Relaxed surfaces of Ni4Nb2O9 (Pbcn)

Miller indices refer to the conventional cell with roughly a = 8.8 Å, b = 5.1 Å, c = 14.3 Å. A slab's termination, or an adsorbate's site, needn't be the most stable one. Unless it was free, the lattice is the bulk crystal's, which may come from another functional.

A (010) slab with F added as an adsorbate (1 F, 16 Nb, 32 Ni and 72 O atoms, net moment 0.3 μB), relaxed in r2SCAN with the first 60 atoms held:
121
Lattice="8.6899 0 0 0 14.3163 0 0 0 25.7709" pbc="T T F"
O 4.661 1.115 6.241
O 4.029 6.044 6.241
O 4.345 10.737 6.505
O 3.027 3.458 7.048
O 5.662 3.7 7.048
O 5.847 8.286 7.072
O 2.843 13.189 7.072
O 2.643 8.574 7.193
O 6.047 12.9 7.193
Nb 4.692 2.093 7.655
Nb 3.998 5.065 7.655
Nb 4.436 9.239 7.716
Nb 4.254 12.236 7.716
Ni 1.624 2.61 7.887
Ni 7.066 4.548 7.887
Ni 7.036 7.17 7.927
Ni 1.653 14.305 7.927
Ni 1.509 7.233 7.955
Ni 1.534 9.901 8.041
Ni 7.156 11.573 8.041
Ni 7.181 14.242 7.955
O 0.126 1.22 8.439
O 8.564 5.938 8.439
O 2.928 1.318 8.689
O 5.761 5.84 8.689
O 5.611 10.676 8.73
O 3.079 10.799 8.73
O 5.97 1.14 8.752
O 2.72 6.018 8.752
O 0 10.737 8.85
O 4.345 3.579 9.367
O 1.285 3.565 9.526
O 7.405 3.593 9.526
O 7.221 8.186 9.547
O 1.368 8.51 9.536
O 7.321 12.964 9.536
O 1.469 13.289 9.547
O 4.249 8.398 9.567
O 4.441 13.076 9.567
Nb 8.455 2.052 10.237
Nb 0.235 5.106 10.237
Ni 2.966 2.648 10.321
Ni 5.724 4.51 10.321
Ni 5.695 7.207 10.339
Ni 2.995 14.268 10.339
Ni 2.884 7.168 10.371
Ni 3.014 9.824 10.44
Ni 5.676 11.65 10.44
Ni 5.806 14.306 10.371
Nb 8.401 9.244 10.463
Nb 0.289 12.231 10.463
O 1.422 1.386 11.135
O 7.268 5.772 11.135
O 1.3 10.699 11.129
O 7.39 10.776 11.129
O 7.269 1.049 11.206
O 4.339 1.195 11.18
O 4.351 5.964 11.18
O 1.421 6.109 11.206
O 4.345 10.737 11.589
O 8.682 3.578 11.684
O 3.06 3.532 12.146
O 5.66 3.599 12.125
O 5.784 8.202 12.075
O 0.017 8.366 12.098
O 2.911 8.543 12.129
O 5.774 12.927 12.135
O 8.677 13.117 12.094
O 2.923 13.272 12.072
Nb 4.646 2.085 12.809
Ni 1.33 2.659 12.818
Ni 7.34 4.495 12.844
Nb 4.075 5.076 12.814
Ni 1.45 0.009 12.908
Ni 7.338 0.051 12.935
Ni 7.241 7.149 12.924
Ni 1.355 7.103 12.95
Nb 4.576 9.213 13.008
Ni 1.372 9.798 12.957
Ni 7.321 11.662 12.951
Nb 4.11 12.266 13.04
O 5.809 1.01 13.73
O 0.08 1.256 13.696
O 2.979 1.351 13.741
O 5.744 5.803 13.703
O 8.602 5.897 13.683
O 2.87 6.121 13.697
O 3.044 10.735 13.734
O 5.64 10.759 13.731
O 0.006 10.736 13.859
O 4.367 3.564 14.418
O 1.231 3.61 14.524
O 1.589 13.178 14.525
O 7.325 3.55 14.576
O 7.135 8.261 14.571
O 1.434 8.435 14.618
O 7.279 12.985 14.591
O 4.24 8.449 14.796
O 4.466 13.085 14.836
Ni 2.806 2.758 15.207
Ni 2.826 0.061 15.312
Ni 5.814 4.52 15.285
Ni 6 14.311 15.347
Ni 2.822 7.051 15.394
Ni 5.823 7.122 15.357
Ni 2.744 9.735 15.366
Ni 5.981 11.68 15.384
Nb 0.091 5.08 15.546
Nb 8.6 2.074 15.574
Nb 8.399 9.202 15.67
Nb 0.343 12.211 15.656
O 1.709 1.414 16.071
O 7.038 5.743 16.073
F 4.387 5.945 16.083
O 7.201 1.092 16.205
O 1.45 6.055 16.195
O 1.334 10.6 16.203
O 7.411 10.856 16.205
O 0.009 3.55 16.762
O 8.344 8.29 17.118
O 0.378 13.185 17.071

A (010) slab (16 Nb, 32 Ni and 72 O atoms), relaxed in r2SCAN with the first 60 atoms held:
120
Lattice="8.6899 0 0 0 14.3163 0 0 0 25.7709" pbc="T T F"
O 4.661 1.115 6.241
O 4.029 6.044 6.241
O 4.345 10.737 6.505
O 3.027 3.458 7.048
O 5.662 3.7 7.048
O 5.847 8.286 7.072
O 2.843 13.189 7.072
O 2.643 8.574 7.193
O 6.047 12.9 7.193
Nb 4.692 2.093 7.655
Nb 3.998 5.065 7.655
Nb 4.436 9.239 7.716
Nb 4.254 12.236 7.716
Ni 1.624 2.61 7.887
Ni 7.066 4.548 7.887
Ni 7.036 7.17 7.927
Ni 1.653 14.305 7.927
Ni 1.509 7.233 7.955
Ni 1.534 9.901 8.041
Ni 7.156 11.573 8.041
Ni 7.181 14.242 7.955
O 0.126 1.22 8.439
O 8.564 5.938 8.439
O 2.928 1.318 8.689
O 5.761 5.84 8.689
O 5.611 10.676 8.73
O 3.079 10.799 8.73
O 5.97 1.14 8.752
O 2.72 6.018 8.752
O 0 10.737 8.85
O 4.345 3.579 9.367
O 1.285 3.565 9.526
O 7.405 3.593 9.526
O 7.221 8.186 9.547
O 1.368 8.51 9.536
O 7.321 12.964 9.536
O 1.469 13.289 9.547
O 4.249 8.398 9.567
O 4.441 13.076 9.567
Nb 8.455 2.052 10.237
Nb 0.235 5.106 10.237
Ni 2.966 2.648 10.321
Ni 5.724 4.51 10.321
Ni 5.695 7.207 10.339
Ni 2.995 14.268 10.339
Ni 2.884 7.168 10.371
Ni 3.014 9.824 10.44
Ni 5.676 11.65 10.44
Ni 5.806 14.306 10.371
Nb 8.401 9.244 10.463
Nb 0.289 12.231 10.463
O 1.422 1.386 11.135
O 7.268 5.772 11.135
O 1.3 10.699 11.129
O 7.39 10.776 11.129
O 7.269 1.049 11.206
O 4.339 1.195 11.18
O 4.351 5.964 11.18
O 1.421 6.109 11.206
O 4.345 10.737 11.589
O 0 3.579 11.681
O 3.046 3.54 12.142
O 5.645 3.617 12.142
O 5.767 8.207 12.065
O 0.007 8.352 12.091
O 2.923 8.544 12.136
O 5.767 12.931 12.136
O 8.683 13.122 12.091
O 2.923 13.267 12.065
Nb 4.634 2.085 12.808
Ni 1.332 2.666 12.831
Ni 7.359 4.492 12.831
Nb 4.057 5.072 12.807
Ni 1.46 0.01 12.9
Ni 7.339 0.049 12.932
Ni 1.351 7.108 12.932
Ni 7.231 7.148 12.9
Nb 4.58 9.209 13.035
Ni 1.379 9.806 12.95
Ni 7.312 11.668 12.95
Nb 4.11 12.264 13.032
O 5.813 1.027 13.724
O 0.096 1.24 13.703
O 2.976 1.351 13.735
O 5.715 5.805 13.735
O 8.595 5.916 13.702
O 2.878 6.13 13.725
O 3.061 10.723 13.746
O 5.631 10.751 13.745
O 0 10.737 13.905
O 4.345 3.578 14.421
O 7.425 3.516 14.542
O 1.267 3.639 14.542
O 7.069 8.295 14.519
O 1.621 13.177 14.52
O 1.416 8.474 14.584
O 7.273 12.999 14.583
O 4.221 8.377 14.831
O 4.47 13.096 14.831
Ni 2.812 2.741 15.23
Ni 5.88 4.414 15.229
Ni 5.997 0.011 15.343
Ni 2.836 0.072 15.316
Ni 2.693 7.147 15.343
Ni 5.857 7.083 15.316
Ni 2.72 9.768 15.383
Ni 5.968 11.707 15.383
Nb 8.599 2.079 15.555
Nb 0.092 5.076 15.555
Nb 8.343 9.252 15.618
Nb 0.345 12.224 15.619
O 1.703 1.414 16.078
O 6.99 5.741 16.078
O 7.19 1.124 16.198
O 1.5 6.034 16.198
O 1.316 10.615 16.223
O 7.372 10.861 16.223
O 0.002 3.578 16.766
O 8.362 8.279 17.036
O 0.325 13.199 17.036
